Relaxed structures from a DFT study of these cases:
- bulk polar (Pca21) HfO2; stress-free
- bulk rock-salt VN; stress-free
- a shorted capacitor of polar (Pca21) HfO2 (001) between N-ended VN(111) electrodes; 8 cation planes thick, rock-salt VN strained to fit the film, abrupt single-domain model

They can include metastable forms, forms that only their symmetry keeps from distorting, and reference structures, such as a clean host or a free molecule. Many lattices were held, and may come from another functional. Learned potentials proposed many of the starting structures, and made any amorphous part.

A periodic stack of film and electrode (48 Hf, 50 N, 96 O and 40 V atoms), relaxed in r2SCAN+rVV10 with its third lattice vector free:
234
Lattice="5.2214 0 0 0 15.0354 0 1.8589 -3.27 32.0508" pbc="T T T"
Hf 4.844 14.689 0.002
Hf 2.199 12.611 0.081
Hf 4.848 5.018 0.256
O 3.045 5.887 0.302
O 0.648 1.41 0.544
O 0.596 6.706 0.466
O 3.105 10.815 0.502
O 0.537 11.537 0.74
O 3.216 0.746 0.94
O 3.783 3.386 1.049
O 1.244 3.829 1.023
O 3.83 8.504 1.16
O 1.218 8.956 1.237
O 3.789 13.409 1.31
O 1.19 13.926 1.341
Hf 5.215 2.375 2.394
Hf 2.55 4.776 2.38
Hf 5.281 7.542 2.429
Hf 2.658 9.855 2.499
O 4.448 5.668 2.596
Hf 5.255 12.501 2.59
Hf 2.65 -0.246 2.656
O 1.795 6.516 3.027
O 1.748 1.506 3.121
O 4.428 10.734 3.118
O 1.829 11.566 3.147
O 4.419 0.748 3.243
O 3.662 3.446 3.611
O 1.038 3.821 3.595
O 3.74 8.372 3.677
O 1.142 8.872 3.716
O 3.738 13.403 3.826
O 1.101 13.861 3.837
Hf 4.908 4.726 4.936
Hf 2.285 2.44 4.958
Hf 2.287 7.462 4.967
Hf 4.908 9.771 5.013
Hf 4.902 -0.24 5.113
Hf 2.288 12.47 5.09
O 3.138 5.697 5.445
O 0.49 6.506 5.471
O 3.09 0.697 5.605
O 0.527 1.515 5.619
O 3.122 10.701 5.598
O 0.502 11.516 5.622
O 3.837 3.38 6.166
O 1.214 3.852 6.152
O 3.817 8.376 6.208
O 1.207 8.822 6.222
O 3.81 13.398 6.309
O 1.207 13.845 6.315
Hf 5.255 2.436 7.496
Hf 2.645 4.758 7.457
Hf 5.246 7.452 7.482
Hf 2.636 9.765 7.513
Hf 2.637 -0.251 7.578
Hf 5.248 12.463 7.573
O 4.426 5.69 8.004
O 1.821 6.519 7.997
O 4.446 0.673 8.058
O 1.82 1.52 8.069
O 4.421 10.694 8.09
O 1.822 11.523 8.092
O 3.716 3.376 8.691
O 1.12 3.844 8.685
O 3.723 8.371 8.723
O 1.105 8.829 8.731
O 3.73 13.389 8.795
O 1.113 13.848 8.799
Hf 2.292 2.429 9.994
Hf 4.904 4.75 9.969
Hf 2.285 7.453 9.99
Hf 4.894 9.767 10.018
Hf 4.894 -0.256 10.066
Hf 2.285 12.464 10.055
O 3.074 0.636 10.498
O 5.699 1.537 10.502
O 3.1 5.678 10.486
O 5.714 6.525 10.514
O 3.091 10.677 10.559
O 5.705 11.535 10.567
O 3.825 3.362 11.2
O 1.196 3.837 11.197
O 3.808 8.362 11.239
O 1.196 8.833 11.245
O 3.793 13.372 11.294
O 1.195 13.847 11.295
Hf 2.646 4.766 12.431
Hf 2.647 -0.246 12.544
Hf 5.275 2.423 12.485
Hf 5.259 7.437 12.498
Hf 2.633 9.767 12.497
Hf 5.254 12.473 12.548
O 4.521 0.582 12.852
O 1.908 1.602 12.855
O 4.474 5.633 12.909
O 1.869 6.562 12.966
O 4.471 10.64 12.956
O 1.849 11.557 13.023
O 3.738 3.367 13.694
O 1.173 3.89 13.697
O 1.138 -1.168 13.785
O 3.737 8.358 13.758
O 1.141 8.845 13.765
O 3.758 13.369 13.808
Hf 4.899 -0.149 14.929
Hf 2.272 2.461 14.921
Hf 4.883 4.722 14.872
Hf 4.887 9.818 14.894
O 5.552 1.779 15.003
Hf 2.278 7.413 14.975
Hf 2.26 12.479 15.023
O 2.952 0.536 15.052
O 5.554 6.638 15.203
O 3.053 5.579 15.263
O 3.012 10.594 15.274
O 5.553 11.686 15.297
O 3.763 3.402 16.248
O 1.122 3.958 16.247
O 3.756 -1.63 16.35
O 1.157 -1.042 16.273
O 3.761 8.433 16.304
O 1.056 8.962 16.306
O 4.593 0.623 17.04
O 1.958 1.797 17.037
O 1.965 6.757 17.126
Hf 2.686 -0.001 17.201
Hf 5.253 7.316 17.19
Hf 2.561 9.935 17.228
O 1.922 11.79 17.232
Hf 5.277 2.426 17.297
Hf 2.591 4.893 17.315
Hf 5.313 12.571 17.37
O 4.602 5.437 17.561
O 4.467 10.708 17.602
N 5.998 -1.214 19.207
N 3.643 3.4 19.169
N 1.151 4.67 19.176
N 5.828 7.816 19.227
N 3.262 0.291 19.307
N 5.993 1.771 19.347
N 3.203 9.227 19.269
N 3.337 6.311 19.416
N 3.604 12.382 19.414
V 4.529 4.926 19.506
V 4.361 10.765 19.488
N 6.155 10.769 19.514
V 4.047 -1.022 20.247
V 1.488 0.053 20.195
V 4.078 7.922 20.218
V 1.611 3.135 20.334
V 1.401 9.02 20.281
V 4.333 1.9 20.398
V 1.752 6.092 20.477
V 1.778 12.178 20.583
N 5.142 6.134 21.335
N 2.595 -1.194 21.527
N 5.086 0.283 21.492
N 2.477 1.777 21.496
N 5.249 3.379 21.454
N 5.137 9.159 21.494
N 2.545 4.763 21.583
N 2.485 7.745 21.554
N 5.337 12.283 21.585
N 2.673 10.822 21.668
V 3.568 3.244 22.441
V 6.136 -1.075 22.499
V 3.563 9.077 22.521
V 3.41 0.533 22.582
V 5.942 1.836 22.605
V 3.674 6.244 22.582
V 5.972 7.528 22.58
V 6.038 4.92 22.665
V 3.833 12.211 22.662
V 6.277 11.003 22.832
N 1.677 0.207 23.845
N 4.205 1.797 23.765
N 1.675 3.261 23.766
N 4.278 4.777 23.766
N 1.761 6.26 23.844
N 4.325 7.773 23.802
N 1.729 9.285 23.807
N 1.746 12.253 23.834
N 4.283 -1.269 23.857
N 4.331 10.778 23.854
V 5.103 3.225 24.748
V 5.172 6.322 24.883
V 2.279 1.76 25.041
V 2.295 4.65 25.046
V 5.378 9.489 25.021
V 5.324 0.013 25.126
V 2.428 7.67 25.115
V 2.697 10.562 25.131
V 4.863 12.277 25.116
V 2.73 -1.016 25.162
N 6.054 -1.348 26.029
N 5.937 1.812 26.048
N 3.302 3.278 26.001
N 5.904 4.689 26.029
N 3.488 0.343 26.089
N 3.472 6.285 26.083
N 6.066 7.807 26.05
N 3.558 9.207 26.105
N 6.058 10.823 26.052
N 3.328 12.24 26.18
V 4.201 1.931 26.94
V 4.557 7.841 27.052
V 6.778 12.267 27.052
V 4.416 5.034 27.246
V 1.61 3.273 27.595
V 3.928 10.508 27.621
N 2.7 1.831 28.244
N 5.187 3.275 28.169
N 5.195 6.297 28.195
N 2.468 4.758 28.259
N 5.053 12.017 28.264
N 1.69 -1.085 28.425
N 5.03 9.132 28.398
N 2.398 10.489 28.356
V 5.383 -1.614 29.19
V 2.537 0.312 29.224
V 6.661 5.835 29.315
V 6.483 9.371 29.532
N 4.037 -0.426 29.865
N 6.838 7.677 29.853
O 6.787 0.863 30.542
O 5.632 5.201 30.622
O 2.89 5.637 30.749
O 5.799 -2.143 30.79
O 5.436 10.125 30.811
O 2.678 10.253 30.887
Hf 4.152 4.514 31.919
Hf 4.25 -1.008 32.006
Hf 6.803 6.624 32.038
